Relaxed structures: Cmcm CaPtO3(010) on P21/c La2SiO5(10-1)

3 cells of CaPtO3(010) on 1 of La2SiO5(10-1), with [001] along [010]; the film is strained by +2.7% and +2.0% in the plane and −2.2% along its normal. The learned potential PET-MAD placed the film on the substrate, for up to three pairs of terminations. DFT then relaxed up to 6 Å on each side of the interface, with the rest of the substrate held and the rest of the film rigid, and the same atoms of each slab alone.

The interface (30 Ca, 24 La, 150 O, 30 Pt and 12 Si atoms), relaxed in r2SCAN+rVV10:
246
Lattice="7.5015 0 0 0 9.6815 0 0 0 57.6" pbc="T T F"
O 0.63 5.784 7.297
O 3.933 2.327 7.572
O 2.765 9.475 7.724
O 5.666 4.455 7.849
O 6.577 9.468 7.951
La 2.704 4.431 8.138
La 0.912 8.067 8.218
Si 6.987 5.23 8.338
Si 3.107 1.221 8.431
La 6.189 2.09 8.614
La 4.736 8.185 8.632
O 2.886 6.65 8.918
O 1.835 1.996 9.033
O 0.354 4.16 9.243
O 6.573 6.587 9.189
O 4.261 0.769 9.55
O 3.221 4.271 10.419
O 7.186 0.875 10.719
O 0.989 8.155 10.717
O 5.615 2.994 10.885
O 4.704 7.979 10.974
La 1.105 2.954 11.229
La 2.807 6.578 11.362
Si 4.332 3.73 11.511
Si 0.565 9.488 11.582
La 6.574 6.623 11.72
La 4.902 0.577 11.853
O 0.968 5.253 12.128
O 1.84 0.545 12.213
O 4.744 5.077 12.343
O 3.47 2.673 12.412
O 6.971 8.917 12.672
O 0.531 2.815 13.608
O 2.757 6.654 13.937
O 4.032 9.059 13.868
O 5.646 1.493 14.073
O 6.553 6.493 14.155
La 2.596 1.499 14.443
La 0.935 5.102 14.556
Si 6.917 2.261 14.689
Si 3.166 8.004 14.776
La 4.686 5.163 14.909
La 6.347 8.767 15.022
O 2.802 3.772 15.31
O 1.895 8.772 15.392
O 6.508 3.611 15.527
O 0.281 1.207 15.597
O 4.281 7.45 15.856
O 3.22 1.348 16.793
O 0.994 5.188 17.122
O 7.221 7.592 17.052
O 5.607 0.027 17.257
O 4.699 5.026 17.339
La 1.155 0.032 17.627
La 2.816 3.636 17.74
Si 4.335 0.794 17.873
Si 0.585 6.538 17.96
La 6.566 3.696 18.093
La 4.905 7.3 18.206
O 0.948 2.306 18.494
O 1.856 7.306 18.576
O 4.744 2.144 18.712
O 3.47 9.422 18.781
O 6.971 5.984 19.04
O 0.531 9.563 19.977
O 3.966 6.151 20.287
O 2.772 3.754 20.386
O 5.682 8.168 20.442
O 6.548 3.686 20.594
La 2.585 8.246 20.78
La 0.91 2.171 20.926
Si 6.88 9.069 21.047
Si 3.133 5.097 21.252
La 4.706 2.344 21.378
La 6.236 5.907 21.382
O 2.865 0.783 21.615
O 6.403 0.772 21.705
O 1.805 5.822 21.834
O 0.239 8.056 22.033
O 4.307 4.66 22.329
O 3.309 7.929 23.108
O 1.068 2.281 23.248
O 4.511 2.296 23.812
La 2.852 0.694 23.894
O 5.702 6.664 23.925
La 1.048 6.902 23.934
Si 4.309 7.414 24.322
O 0.183 4.604 24.373
Si 0.703 3.05 24.624
La 5.277 4.085 24.907
O 3.316 6.35 25.165
O 4.518 8.801 25.2
O 1.226 8.954 25.224
O 6.939 2.344 25.382
O 2.109 2.963 25.461
La 6.596 0.049 26.405
Ca 2.434 4.763 26.836
Ca 2.771 7.985 26.846
Ca 2.618 1.508 27.069
O 4.765 4.64 27.638
O 4.876 1.379 27.75
O 0.396 4.695 27.846
O 0.472 7.943 27.839
O 4.925 7.951 27.824
O 0.452 1.384 27.869
O 2.65 6.361 28.322
O 2.651 3.174 28.372
O 2.683 9.494 28.432
Pt 4.581 3.07 28.984
Pt 4.583 6.284 28.978
Pt 0.731 3.082 29.063
Pt 0.739 6.295 29.056
Pt 0.783 9.498 29.132
Pt 4.591 9.499 29.091
O 6.399 3.043 29.807
O 6.404 6.27 29.813
O 6.433 9.508 29.867
O 4.237 4.66 30.202
O 1.109 1.462 30.34
O 4.246 1.482 30.288
O 1.073 4.672 30.286
O 1.112 7.889 30.342
O 4.27 7.862 30.29
Ca 2.678 3.05 31.419
Ca 6.402 4.665 31.436
Ca 2.674 6.287 31.417
Ca 6.42 1.452 31.464
Ca 6.431 7.875 31.463
Ca 2.678 9.515 31.457
O 0.47 3.051 32.591
O 4.874 3.061 32.592
O 0.47 6.278 32.591
O 4.874 6.288 32.592
O 0.47 9.505 32.591
O 4.874 9.515 32.592
O 2.672 1.44 33.063
O 2.672 4.668 33.063
O 2.672 7.895 33.063
Pt 0.796 1.443 33.841
Pt 4.548 1.442 33.841
Pt 0.796 4.67 33.841
Pt 4.548 4.669 33.841
Pt 0.796 7.897 33.841
Pt 4.548 7.896 33.841
O 6.424 1.446 34.621
O 6.424 4.674 34.621
O 6.424 7.901 34.621
O 4.22 3.05 35.09
O 1.12 3.062 35.091
O 1.12 6.29 35.091
O 4.22 6.277 35.09
O 1.12 9.517 35.091
O 4.22 9.504 35.09
Ca 2.67 1.442 36.25
Ca 6.422 3.06 36.252
Ca 2.67 4.669 36.25
Ca 6.422 6.287 36.252
Ca 2.67 7.896 36.25
Ca 6.422 9.514 36.252
O 0.47 1.437 37.409
O 4.874 1.447 37.41
O 0.47 4.665 37.409
O 4.874 4.674 37.41
O 0.47 7.892 37.409
O 4.874 7.901 37.41
O 2.672 3.054 37.881
O 2.672 6.281 37.881
O 2.672 9.508 37.881
Pt 0.796 3.057 38.659
Pt 4.548 3.055 38.659
Pt 0.796 6.284 38.659
Pt 4.548 6.282 38.659
Pt 0.796 9.511 38.659
Pt 4.548 9.51 38.659
O 6.424 3.06 39.438
O 6.424 6.287 39.438
O 6.424 9.514 39.438
O 1.12 1.449 39.909
O 4.22 1.436 39.908
O 1.12 4.676 39.909
O 4.22 4.663 39.908
O 1.12 7.903 39.909
O 4.22 7.89 39.908
Ca 6.422 1.447 41.069
Ca 2.67 3.055 41.068
Ca 6.422 4.674 41.069
Ca 2.67 6.282 41.068
Ca 6.422 7.901 41.069
Ca 2.67 9.509 41.068
O 0.47 3.051 42.226
O 4.874 3.061 42.227
O 0.47 6.278 42.226
O 4.874 6.288 42.227
O 0.47 9.505 42.226
O 4.874 9.515 42.227
O 2.672 1.44 42.698
O 2.672 4.668 42.698
O 2.672 7.895 42.698
Pt 0.796 1.443 43.476
Pt 4.548 1.442 43.476
Pt 0.796 4.67 43.476
Pt 4.548 4.669 43.476
Pt 0.796 7.897 43.476
Pt 4.548 7.896 43.476
O 6.424 1.446 44.255
O 6.424 4.674 44.255
O 6.424 7.901 44.255
O 4.22 3.05 44.725
O 1.12 3.062 44.726
O 1.12 6.29 44.726
O 4.22 6.277 44.725
O 1.12 9.517 44.726
O 4.22 9.504 44.725
Ca 2.671 1.441 45.873
Ca 6.422 3.06 45.893
Ca 2.671 4.668 45.873
Ca 6.422 6.287 45.893
Ca 2.671 7.895 45.873
Ca 6.422 9.514 45.893
O 0.524 1.444 47.041
O 4.819 1.442 47.041
O 0.524 4.671 47.041
O 4.819 4.67 47.041
O 0.524 7.898 47.041
O 4.819 7.897 47.041
O 2.672 3.054 47.52
O 2.672 6.281 47.52
O 2.672 9.508 47.52
Pt 0.853 3.057 48.296
Pt 4.491 3.056 48.296
Pt 0.853 6.284 48.296
Pt 4.491 6.283 48.296
Pt 0.853 9.511 48.296
Pt 4.491 9.51 48.296
O 6.422 3.051 48.967
O 6.422 6.278 48.967
O 6.422 9.505 48.967
O 1.055 1.445 49.553
O 4.285 1.443 49.552
O 1.055 4.672 49.553
O 4.285 4.67 49.552
O 1.055 7.899 49.553
O 4.285 7.897 49.552
Ca 6.422 1.439 50.314
Ca 6.422 4.666 50.314
Ca 6.422 7.893 50.314

The strained slab of Cmcm CaPtO3(010) alone (30 Ca, 90 O and 30 Pt atoms), relaxed in r2SCAN+rVV10:
150
Lattice="7.5015 0 0 0 9.6815 0 0 0 38.4" pbc="T T F"
Ca 2.671 1.438 7.574
Ca 2.671 4.665 7.574
Ca 2.671 7.892 7.574
O 0.53 1.438 8.321
O 4.812 1.438 8.32
O 0.53 4.665 8.321
O 4.812 4.665 8.32
O 0.53 7.892 8.32
O 4.812 7.892 8.32
O 2.671 3.051 8.911
O 2.671 6.279 8.911
O 2.671 9.506 8.911
Pt 0.742 3.051 9.577
Pt 4.601 3.052 9.576
Pt 0.742 6.278 9.576
Pt 4.601 6.279 9.576
Pt 0.742 9.505 9.576
Pt 4.601 9.506 9.576
O 6.422 3.052 10.354
O 6.422 6.279 10.354
O 6.422 9.506 10.354
O 1.075 1.437 10.828
O 4.268 1.438 10.828
O 1.075 4.665 10.828
O 4.268 4.666 10.828
O 1.075 7.892 10.828
O 4.268 7.893 10.828
Ca 6.422 1.438 11.994
Ca 2.671 3.052 11.97
Ca 6.422 4.665 11.994
Ca 2.671 6.279 11.97
Ca 6.422 7.893 11.994
Ca 2.671 9.506 11.97
O 0.469 3.048 13.132
O 4.873 3.058 13.134
O 0.469 6.275 13.132
O 4.873 6.285 13.134
O 0.469 9.502 13.132
O 4.873 9.512 13.134
O 2.672 1.438 13.604
O 2.672 4.665 13.604
O 2.672 7.892 13.604
Pt 0.795 1.44 14.383
Pt 4.547 1.439 14.383
Pt 0.795 4.667 14.383
Pt 4.547 4.666 14.383
Pt 0.795 7.895 14.383
Pt 4.547 7.893 14.383
O 6.423 1.444 15.162
O 6.423 4.671 15.162
O 6.423 7.898 15.162
O 4.219 3.047 15.632
O 1.119 3.06 15.632
O 1.119 6.287 15.632
O 4.219 6.274 15.632
O 1.119 9.514 15.632
O 4.219 9.501 15.632
Ca 2.669 1.439 16.792
Ca 6.421 3.057 16.793
Ca 2.669 4.666 16.792
Ca 6.421 6.285 16.793
Ca 2.669 7.893 16.792
Ca 6.421 9.512 16.793
O 0.469 1.435 17.95
O 0.469 4.662 17.95
O 0.469 7.889 17.95
O 4.873 1.444 17.951
O 4.873 4.671 17.951
O 4.873 7.899 17.951
O 2.672 3.051 18.422
O 2.672 6.278 18.422
O 2.672 9.506 18.422
Pt 0.795 3.054 19.2
Pt 4.547 3.053 19.2
Pt 0.795 6.281 19.2
Pt 4.547 6.28 19.2
Pt 0.795 9.508 19.2
Pt 4.547 9.507 19.2
O 6.423 3.057 19.979
O 6.423 6.285 19.979
O 6.423 9.512 19.979
O 1.119 1.446 20.45
O 4.219 1.433 20.449
O 1.119 4.673 20.45
O 4.219 4.66 20.449
O 1.119 7.901 20.45
O 4.219 7.888 20.449
Ca 6.421 1.444 21.61
Ca 2.669 3.052 21.609
Ca 6.421 4.671 21.61
Ca 2.669 6.279 21.609
Ca 6.421 7.898 21.61
Ca 2.669 9.507 21.609
O 0.469 3.048 22.767
O 4.873 3.058 22.769
O 0.469 6.275 22.767
O 4.873 6.285 22.769
O 0.469 9.502 22.767
O 4.873 9.512 22.769
O 2.672 1.438 23.239
O 2.672 4.665 23.239
O 2.672 7.892 23.239
Pt 0.795 1.44 24.017
Pt 4.547 1.439 24.018
Pt 0.795 4.667 24.017
Pt 4.547 4.666 24.018
Pt 0.795 7.895 24.017
Pt 4.547 7.893 24.018
O 6.423 1.444 24.797
O 6.423 4.671 24.797
O 6.423 7.898 24.797
O 4.219 3.047 25.266
O 1.119 3.06 25.267
O 1.119 6.287 25.267
O 4.219 6.274 25.266
O 1.119 9.514 25.267
O 4.219 9.501 25.266
Ca 2.67 1.438 26.414
Ca 6.421 3.057 26.435
Ca 2.67 4.665 26.414
Ca 6.421 6.284 26.435
Ca 2.67 7.893 26.414
Ca 6.421 9.512 26.435
O 0.523 1.441 27.582
O 4.818 1.44 27.582
O 0.523 4.668 27.582
O 4.818 4.667 27.582
O 0.523 7.895 27.582
O 4.818 7.894 27.582
O 2.671 3.051 28.062
O 2.671 6.278 28.062
O 2.671 9.506 28.062
Pt 0.852 3.054 28.837
Pt 4.49 3.053 28.837
Pt 0.852 6.282 28.837
Pt 4.49 6.28 28.837
Pt 0.852 9.509 28.837
Pt 4.49 9.507 28.837
O 6.422 3.048 29.508
O 6.422 6.275 29.508
O 6.422 9.502 29.508
O 1.054 1.442 30.094
O 4.285 1.44 30.093
O 1.054 4.669 30.094
O 4.285 4.667 30.093
O 1.054 7.896 30.094
O 4.285 7.894 30.093
Ca 6.421 1.436 30.855
Ca 6.421 4.663 30.855
Ca 6.421 7.89 30.855

The interface (30 Ca, 24 La, 150 O, 30 Pt and 12 Si atoms), relaxed in r2SCAN+rVV10:
246
Lattice="7.5015 0 0 0 9.6815 0 0 0 56" pbc="T T F"
O 0.63 5.784 6.669
O 3.933 2.327 6.944
O 2.765 9.475 7.096
O 5.666 4.455 7.222
O 6.577 9.468 7.324
La 2.704 4.431 7.511
La 0.912 8.067 7.591
Si 6.987 5.23 7.71
Si 3.107 1.221 7.804
La 6.189 2.09 7.986
La 4.736 8.185 8.005
O 2.886 6.65 8.291
O 1.835 1.996 8.405
O 0.354 4.16 8.616
O 6.573 6.587 8.562
O 4.261 0.769 8.922
O 3.221 4.271 9.792
O 7.186 0.875 10.092
O 0.989 8.155 10.09
O 5.615 2.994 10.258
O 4.704 7.979 10.347
La 1.105 2.954 10.602
La 2.807 6.578 10.735
Si 4.332 3.73 10.884
Si 0.565 9.488 10.955
La 6.574 6.623 11.093
La 4.902 0.577 11.226
O 0.968 5.253 11.501
O 1.84 0.545 11.586
O 4.744 5.077 11.716
O 3.47 2.673 11.785
O 6.971 8.917 12.044
O 0.531 2.815 12.981
O 4.032 9.059 13.241
O 2.757 6.654 13.31
O 5.646 1.493 13.446
O 6.553 6.493 13.528
La 2.596 1.499 13.816
La 0.935 5.102 13.929
Si 6.917 2.261 14.062
Si 3.166 8.004 14.148
La 4.686 5.163 14.281
La 6.347 8.767 14.395
O 2.802 3.772 14.682
O 1.895 8.772 14.764
O 6.508 3.611 14.9
O 0.281 1.207 14.97
O 4.281 7.45 15.229
O 3.22 1.348 16.166
O 7.221 7.592 16.425
O 0.994 5.188 16.495
O 5.607 0.027 16.63
O 4.699 5.026 16.712
La 1.155 0.032 17
La 2.816 3.636 17.113
Si 4.335 0.794 17.246
Si 0.585 6.538 17.333
La 6.566 3.696 17.466
La 4.905 7.3 17.579
O 0.948 2.306 17.867
O 1.856 7.306 17.949
O 4.744 2.144 18.084
O 3.47 9.422 18.154
O 6.971 5.984 18.413
O 0.531 9.563 19.35
O 2.733 3.747 19.649
O 3.995 6.124 19.672
O 5.663 8.195 19.849
O 6.558 3.61 19.9
La 2.599 8.206 20.145
La 0.933 2.161 20.277
Si 6.891 9.052 20.447
La 4.721 2.31 20.528
Si 3.142 5.041 20.582
O 2.917 0.799 20.936
La 6.228 5.814 20.91
O 6.439 0.773 21.161
O 1.863 5.802 21.216
O 0.282 8.027 21.384
O 4.295 4.442 21.584
O 3.396 8.028 22.408
O 1.537 2.565 22.574
O 7.213 4.587 23.056
La 2.937 0.69 23.224
O 5.717 6.816 23.332
La 1.126 6.897 23.306
Si 0.8 3.53 23.631
Si 4.341 7.557 23.688
O 1.328 9.104 24.3
O 1.87 4.374 24.505
O 4.538 8.977 24.513
O 3.237 6.738 24.582
O 0.015 2.556 24.726
O 4.448 2.259 24.752
La 5.741 4.108 25.276
La 6.265 0.577 25.55
Ca 2.389 2.507 26.002
Ca 2.605 8.662 26.097
Ca 2.436 5.577 26.273
O 0.941 0.741 27.006
O 4.007 0.67 27.043
O 3.943 3.982 27.033
O 0.928 7.162 27.019
O 0.866 3.967 27.072
O 4.013 7.171 27.156
O 6.168 2.341 27.368
O 6.172 5.464 27.427
O 6.22 8.855 27.485
Pt 0.514 2.342 28.247
Pt 4.337 2.32 28.241
Pt 0.564 8.786 28.247
Pt 0.488 5.564 28.27
Pt 4.375 5.565 28.313
Pt 4.386 8.777 28.321
O 2.423 2.335 29.021
O 2.425 5.57 29.044
O 2.469 8.777 29.045
O 0.216 0.71 29.48
O 4.684 0.769 29.503
O 0.173 3.942 29.504
O 4.672 3.903 29.501
O 0.196 7.202 29.488
O 4.708 7.15 29.56
Ca 2.44 0.721 30.644
Ca 2.439 3.947 30.641
Ca 6.19 2.332 30.689
Ca 6.2 5.555 30.706
Ca 2.438 7.17 30.656
Ca 6.22 8.786 30.693
O 0.896 2.336 31.829
O 3.994 2.326 31.828
O 0.896 5.563 31.829
O 3.994 5.553 31.828
O 0.896 8.79 31.829
O 3.994 8.78 31.828
O 6.196 0.716 32.3
O 6.196 3.943 32.3
O 6.196 7.17 32.3
Pt 0.57 0.717 33.078
Pt 4.32 0.718 33.078
Pt 0.57 3.944 33.078
Pt 4.32 3.945 33.078
Pt 0.57 7.171 33.078
Pt 4.32 7.173 33.078
O 2.446 0.722 33.857
O 2.446 3.949 33.857
O 2.446 7.176 33.857
O 0.242 2.325 34.327
O 4.644 2.338 34.328
O 0.242 5.552 34.327
O 4.644 5.565 34.328
O 0.242 8.779 34.327
O 4.644 8.792 34.328
Ca 6.194 0.717 35.487
Ca 2.445 2.335 35.488
Ca 6.194 3.944 35.487
Ca 2.445 5.562 35.488
Ca 6.194 7.171 35.487
Ca 2.445 8.79 35.488
O 0.896 0.722 36.646
O 3.994 0.713 36.645
O 0.896 3.949 36.646
O 3.994 3.94 36.645
O 0.896 7.176 36.646
O 3.994 7.167 36.645
O 6.196 2.329 37.117
O 6.196 5.556 37.117
O 6.196 8.784 37.117
Pt 0.57 2.33 37.895
Pt 4.32 2.332 37.895
Pt 0.57 5.558 37.895
Pt 4.32 5.559 37.895
Pt 0.57 8.785 37.895
Pt 4.32 8.786 37.895
O 2.446 2.335 38.674
O 2.446 5.562 38.674
O 2.446 8.79 38.674
O 0.242 0.711 39.144
O 4.644 0.724 39.145
O 0.242 3.938 39.144
O 4.644 3.951 39.145
O 0.242 7.166 39.144
O 4.644 7.178 39.145
Ca 2.445 0.722 40.306
Ca 6.194 2.33 40.304
Ca 2.445 3.949 40.306
Ca 6.194 5.557 40.304
Ca 2.445 7.176 40.306
Ca 6.194 8.785 40.304
O 0.896 2.336 41.464
O 3.994 2.326 41.463
O 0.896 5.563 41.464
O 3.994 5.553 41.463
O 0.896 8.79 41.464
O 3.994 8.78 41.463
O 6.196 0.716 41.935
O 6.196 3.943 41.935
O 6.196 7.17 41.935
Pt 0.57 0.717 42.713
Pt 4.32 0.718 42.713
Pt 0.57 3.944 42.713
Pt 4.32 3.945 42.713
Pt 0.57 7.171 42.713
Pt 4.32 7.173 42.713
O 2.446 0.722 43.492
O 2.446 3.949 43.492
O 2.446 7.176 43.492
O 0.242 2.325 43.962
O 4.644 2.338 43.963
O 0.242 5.552 43.962
O 4.644 5.565 43.963
O 0.242 8.779 43.962
O 4.644 8.792 43.963
Ca 2.444 2.335 45.065
Ca 2.444 5.562 45.065
Ca 2.444 8.79 45.065
Ca 6.194 0.716 45.175
Ca 6.194 3.943 45.175
Ca 6.194 7.17 45.175
O 0.965 0.718 46.297
O 3.925 0.719 46.297
O 0.965 3.945 46.297
O 3.925 3.946 46.297
O 0.965 7.173 46.297
O 3.925 7.173 46.297
O 6.195 2.328 46.82
O 6.195 5.555 46.82
O 6.195 8.782 46.82
Pt 0.677 2.332 47.524
Pt 4.213 2.331 47.524
Pt 0.677 5.559 47.524
Pt 4.213 5.559 47.524
Pt 0.677 8.786 47.524
Pt 4.213 8.786 47.524
O 2.445 2.328 48.339
O 2.445 5.555 48.339
O 2.445 8.783 48.339
O 0.214 0.719 48.766
O 4.674 0.719 48.77
O 0.214 3.946 48.766
O 4.674 3.946 48.77
O 0.214 7.173 48.766
O 4.674 7.173 48.77
Ca 6.196 2.333 49.334
Ca 6.196 5.561 49.334
Ca 6.196 8.788 49.334

The strained slab of Cmcm CaPtO3(010) alone (30 Ca, 90 O and 30 Pt atoms), relaxed in r2SCAN+rVV10:
150
Lattice="7.5015 0 0 0 9.6815 0 0 0 36" pbc="T T F"
Ca 2.429 2.32 6.609
Ca 2.429 5.547 6.609
Ca 2.429 8.774 6.609
O 0.9 0.706 7.142
O 3.958 0.706 7.142
O 0.9 3.933 7.142
O 3.958 3.933 7.142
O 0.9 7.161 7.142
O 3.958 7.16 7.141
O 6.18 2.319 7.531
O 6.18 5.546 7.531
O 6.18 8.773 7.531
Pt 0.427 2.32 8.383
Pt 4.431 2.319 8.383
Pt 0.427 5.547 8.383
Pt 4.431 5.547 8.383
Pt 0.427 8.774 8.383
Pt 4.431 8.773 8.383
O 2.429 2.32 9.087
O 2.429 5.547 9.087
O 2.429 8.774 9.087
O 0.142 0.706 9.613
O 4.716 0.705 9.613
O 0.142 3.933 9.613
O 4.716 3.933 9.612
O 0.142 7.161 9.613
O 4.716 7.16 9.613
Ca 2.429 0.706 10.706
Ca 2.429 3.933 10.706
Ca 2.429 7.16 10.706
Ca 6.18 2.319 10.829
Ca 6.18 5.546 10.829
Ca 6.18 8.773 10.829
O 0.88 2.325 11.934
O 3.977 2.316 11.932
O 3.977 5.543 11.932
O 0.88 5.552 11.934
O 0.88 8.779 11.934
O 3.977 8.77 11.932
O 6.18 0.705 12.404
O 6.18 3.932 12.404
O 6.18 7.159 12.404
Pt 0.554 0.706 13.182
Pt 4.304 0.707 13.182
Pt 0.554 3.933 13.182
Pt 4.304 3.935 13.182
Pt 0.554 7.161 13.182
Pt 4.304 7.162 13.182
O 2.43 0.711 13.962
O 2.43 3.938 13.962
O 2.43 7.165 13.962
O 0.226 2.314 14.431
O 4.628 2.327 14.432
O 0.226 5.541 14.431
O 4.628 5.554 14.432
O 0.226 8.768 14.431
O 4.628 8.781 14.432
Ca 6.178 0.706 15.592
Ca 2.428 2.325 15.593
Ca 6.178 3.933 15.592
Ca 2.428 5.552 15.593
Ca 6.178 7.16 15.592
Ca 2.428 8.779 15.593
O 3.977 0.702 16.75
O 3.977 3.929 16.75
O 3.977 7.156 16.75
O 0.88 0.711 16.751
O 0.88 3.939 16.751
O 0.88 7.166 16.751
O 6.18 2.318 17.222
O 6.18 5.546 17.222
O 6.18 8.773 17.222
Pt 0.554 2.32 18
Pt 4.304 2.321 18
Pt 0.554 5.547 18
Pt 4.304 5.548 18
Pt 0.554 8.774 18
Pt 4.304 8.775 18
O 2.43 2.325 18.779
O 2.43 5.552 18.779
O 2.43 8.779 18.779
O 0.226 0.701 19.249
O 4.628 0.713 19.25
O 0.226 3.928 19.249
O 4.628 3.941 19.25
O 0.226 7.155 19.249
O 4.628 7.168 19.25
Ca 2.428 0.711 20.41
Ca 6.178 2.32 20.409
Ca 2.428 3.938 20.41
Ca 6.178 5.547 20.409
Ca 2.428 7.165 20.41
Ca 6.178 8.774 20.409
O 0.88 2.325 21.569
O 3.977 2.316 21.567
O 3.977 5.543 21.567
O 0.88 5.552 21.569
O 0.88 8.779 21.569
O 3.977 8.77 21.567
O 6.18 0.705 22.039
O 6.18 3.932 22.039
O 6.18 7.159 22.039
Pt 0.554 0.706 22.817
Pt 4.304 0.707 22.817
Pt 0.554 3.933 22.817
Pt 4.304 3.935 22.817
Pt 0.554 7.161 22.817
Pt 4.304 7.162 22.817
O 2.43 0.711 23.597
O 2.43 3.938 23.597
O 2.43 7.165 23.597
O 0.226 2.314 24.066
O 4.628 2.327 24.067
O 0.226 5.541 24.066
O 4.628 5.554 24.067
O 0.226 8.768 24.066
O 4.628 8.781 24.067
Ca 2.428 2.325 25.169
Ca 2.428 5.552 25.169
Ca 2.428 8.779 25.169
Ca 6.178 0.705 25.28
Ca 6.178 3.932 25.28
Ca 6.178 7.16 25.28
O 0.949 0.707 26.401
O 3.909 0.708 26.402
O 0.949 3.935 26.401
O 3.909 3.935 26.402
O 0.949 7.162 26.401
O 3.909 7.162 26.402
O 6.179 2.317 26.925
O 6.179 5.545 26.925
O 6.179 8.772 26.925
Pt 0.661 2.321 27.629
Pt 4.197 2.321 27.629
Pt 0.661 5.549 27.629
Pt 4.197 5.548 27.629
Pt 0.661 8.776 27.629
Pt 4.197 8.775 27.629
O 2.429 2.317 28.444
O 2.429 5.545 28.444
O 2.429 8.772 28.444
O 0.198 0.708 28.871
O 4.658 0.708 28.874
O 0.198 3.936 28.871
O 4.658 3.935 28.874
O 0.198 7.163 28.871
O 4.658 7.162 28.874
Ca 6.179 2.323 29.438
Ca 6.179 5.55 29.438
Ca 6.179 8.777 29.438
